Relaxed point defects in MgCdO2 (R-3m)

Each is one defect in a periodic cell, named by the atoms that it adds and removes. Nearby atoms may have rearranged, and its site needn't be the most stable one. Unless it was free, the lattice is the bulk crystal's, which may come from another functional.

Cd in place of one O atom (Cd19Mg18O35, charge +3, atomic moments summing to 0.8 μB), loosely relaxed in r2SCAN:
72
Lattice="-3.1389 -7.2489 5.2389 -7.8472 -0.9061 -5.2389 0 -9.0611 -5.2389" pbc="T T T"
Cd -6.212 -10.943 -7.993
Cd -7.823 -8.069 -7.984
O -9.377 -12.683 -6.409
O -4.731 -9.95 -6.371
O -6.27 -7.293 -6.388
O -7.838 -4.551 -6.411
Cd -7.854 -9.962 -5.936
Mg -9.446 -14.585 -5.265
Mg -4.739 -11.762 -5.278
Mg -7.849 -6.358 -5.278
Mg -6.271 -3.649 -5.285
Mg -3.051 -9.046 -5.242
Mg -4.632 -6.265 -5.24
Mg -7.845 -12.249 -5.133
Mg -5.882 -8.828 -5.104
O -9.31 -10.814 -4.297
O -6.393 -10.808 -4.306
O -7.855 -8.266 -4.29
O -4.697 -2.747 -4.152
O -9.433 -16.367 -4.135
O -4.782 -13.533 -4.113
O -3.187 -10.862 -4.11
O -1.525 -8.155 -4.104
O -6.265 -5.483 -4.136
O -3.099 -5.388 -4.127
O -7.852 -2.748 -4.144
O -7.861 -13.756 -4.031
O -4.573 -8.08 -4.004
Cd -7.848 -9.963 -2.66
Cd -1.628 -10.015 -2.743
Cd -7.847 -4.56 -2.683
Cd -7.834 -15.471 -2.614
Cd -9.416 -12.686 -2.608
Cd -6.258 -12.688 -2.599
Cd -3.147 -12.712 -2.637
Cd -4.692 -9.965 -2.594
Cd -9.429 -7.225 -2.602
Cd -6.272 -7.217 -2.602
Cd -3.09 -7.189 -2.609
Cd -4.7 -4.552 -2.64
Cd -1.578 -4.499 -2.645
Cd -3.121 -1.819 -2.635
O -7.834 -11.784 -1.197
O -4.687 -11.755 -1.17
O -9.419 -9.077 -1.201
O -6.273 -9.064 -1.195
O -7.853 -6.363 -1.159
O -6.32 -3.624 -1.174
O -3.162 -3.606 -1.155
O -6.275 -14.49 -1.106
O -3.146 -14.489 -1.136
O -3.097 -9.019 -1.141
O -1.568 -6.352 -1.141
O -4.708 -6.331 -1.122
O -1.579 -0.919 -1.126
Mg -4.697 -13.561 -0.022
Mg -6.25 -10.86 -0.019
Mg -3.114 -10.851 -0.039
Mg -7.848 -8.182 -0.036
Mg -4.791 -8.148 0
Mg -6.253 -5.532 0.009
Mg -3.218 -5.337 0.007
Mg -1.582 -2.739 -0.036
Mg -1.971 -7.901 0.138
O -3.092 -12.644 1.111
O -4.658 -9.937 1.11
O -6.305 -7.297 1.118
O -1.588 -4.559 1.112
O -3.282 -7.145 1.234
Cd -3.168 -9.065 2.639
Cd -4.776 -6.315 2.662
Mg -3.14 -7.268 5.204

One Cd vacancy (Cd34Mg35O70, charge -2), relaxed in r2SCAN:
139
Lattice="10.986 -0.9061 -5.2389 1.5694 6.3428 -10.4777 -1.5694 11.7794 5.2389" pbc="T T T"
O 10.984 6.337 -14.587
Cd 10.986 4.529 -13.092
Cd 9.415 7.257 -13.097
Cd 10.979 9.972 -13.102
O 6.274 5.44 -11.612
O 9.401 5.444 -11.64
O 7.845 8.162 -11.614
O 10.973 8.164 -11.634
O 9.414 10.871 -11.608
O 10.987 13.591 -11.61
Mg 9.417 3.625 -10.478
Mg 4.712 6.349 -10.481
Mg 7.857 6.343 -10.474
Mg 6.271 9.067 -10.482
Mg 9.425 9.055 -10.472
Mg 7.839 11.78 -10.48
Mg 10.985 11.772 -10.474
Mg 9.415 14.494 -10.481
Mg 11.031 6.319 -10.423
O 10.92 4.494 -9.425
O 9.415 7.248 -9.353
O 4.709 4.531 -9.345
O 7.845 4.537 -9.338
O 3.136 7.245 -9.346
O 6.282 7.251 -9.346
O 4.723 9.958 -9.32
O 7.851 9.96 -9.34
O 10.984 9.965 -9.334
O 6.295 12.678 -9.314
O 9.423 12.682 -9.342
O 7.851 15.404 -9.347
Cd 7.877 2.732 -7.859
Cd 11.063 2.85 -7.859
Cd 3.148 5.435 -7.853
Cd 6.313 5.436 -7.86
Cd 9.569 5.436 -7.857
Cd 7.875 8.137 -7.852
Cd 4.718 8.15 -7.852
Cd 9.431 10.847 -7.855
Cd 3.141 10.872 -7.867
Cd 6.281 10.865 -7.857
Cd 4.71 13.592 -7.863
Cd 7.852 13.584 -7.857
Cd 6.275 16.317 -7.859
Cd 1.57 8.156 -7.848
O 10.977 0.907 -6.384
O 3.142 3.608 -6.403
O 6.28 3.619 -6.375
O 9.415 3.624 -6.361
O 1.57 6.342 -6.39
O 4.727 6.346 -6.403
O 7.851 6.335 -6.377
O 3.156 9.071 -6.396
O 6.292 9.062 -6.369
O 9.425 9.063 -6.377
O 1.574 11.782 -6.369
O 4.712 11.785 -6.367
O 7.851 11.776 -6.37
O 3.141 14.495 -6.369
O 6.276 14.497 -6.368
O 9.415 14.482 -6.401
Mg 10.985 -0.901 -5.243
Mg 6.273 1.814 -5.238
Mg 9.425 1.82 -5.244
Mg 4.711 4.531 -5.243
Mg 7.854 4.539 -5.239
Mg 1.57 4.582 -5.185
Mg 3.096 7.224 -5.186
Mg 6.272 7.24 -5.237
Mg 9.416 7.248 -5.233
Mg 1.572 9.967 -5.24
Mg 4.701 9.959 -5.232
Mg 7.853 9.965 -5.238
Mg 3.141 12.679 -5.233
Mg 6.283 12.683 -5.23
Mg 9.42 12.695 -5.234
Mg 1.57 15.403 -5.239
Mg 4.712 15.408 -5.234
O 3.204 5.4 -4.188
O 1.571 8.231 -4.184
O 1.568 2.719 -4.118
O 4.701 2.715 -4.099
O 7.835 2.717 -4.107
O 6.275 5.444 -4.099
O 9.399 5.433 -4.073
O 4.712 8.155 -4.116
O 7.846 8.16 -4.1
O 3.149 10.872 -4.092
O 6.284 10.87 -4.099
O 9.421 10.876 -4.101
O 1.572 13.587 -4.102
O 4.714 13.592 -4.096
O 7.853 13.588 -4.097
O 0 16.312 -4.107
Cd 4.695 0.932 -2.621
Cd 6.252 3.642 -2.624
Cd 3.064 3.755 -2.621
Cd 4.557 6.343 -2.62
Cd 7.813 6.344 -2.616
Cd 0.077 8.929 -2.617
Cd 3.064 8.929 -2.617
Cd 6.249 9.048 -2.617
Cd 9.409 9.068 -2.617
Cd 1.571 11.745 -2.618
Cd 4.7 11.756 -2.616
Cd 7.857 11.803 -2.621
Cd 0.004 14.49 -2.615
Cd 3.147 14.491 -2.62
O 3.143 1.814 -1.143
O 1.57 4.454 -1.054
O 4.712 4.531 -1.123
O 6.281 7.243 -1.138
O 3.207 7.286 -1.051
O 1.572 9.966 -1.12
O 4.704 9.971 -1.14
O 7.843 9.967 -1.142
O 0.005 12.679 -1.134
O 3.135 12.683 -1.136
O 6.272 12.689 -1.138
O -0.064 7.285 -1.05
Mg 0.044 5.461 -0.052
Mg 3.096 5.46 -0.054
Mg 1.57 8.103 -0.053
Mg 1.569 2.718 0.003
Mg 4.71 8.154 0.002
Mg 0.002 10.862 -0.002
Mg 3.136 10.864 -0.004
Mg 6.274 10.876 -0.007
Mg 1.569 13.601 0.004
O 1.566 11.785 1.135
O 4.706 11.783 1.133
O -0.015 3.614 1.158
O 1.57 6.343 1.152
O -0.002 9.077 1.166
O 3.142 9.077 1.163
Cd -0.007 7.249 2.614
Cd 1.567 9.974 2.616
Cd -0.001 12.719 2.619
O -0.001 10.877 4.102
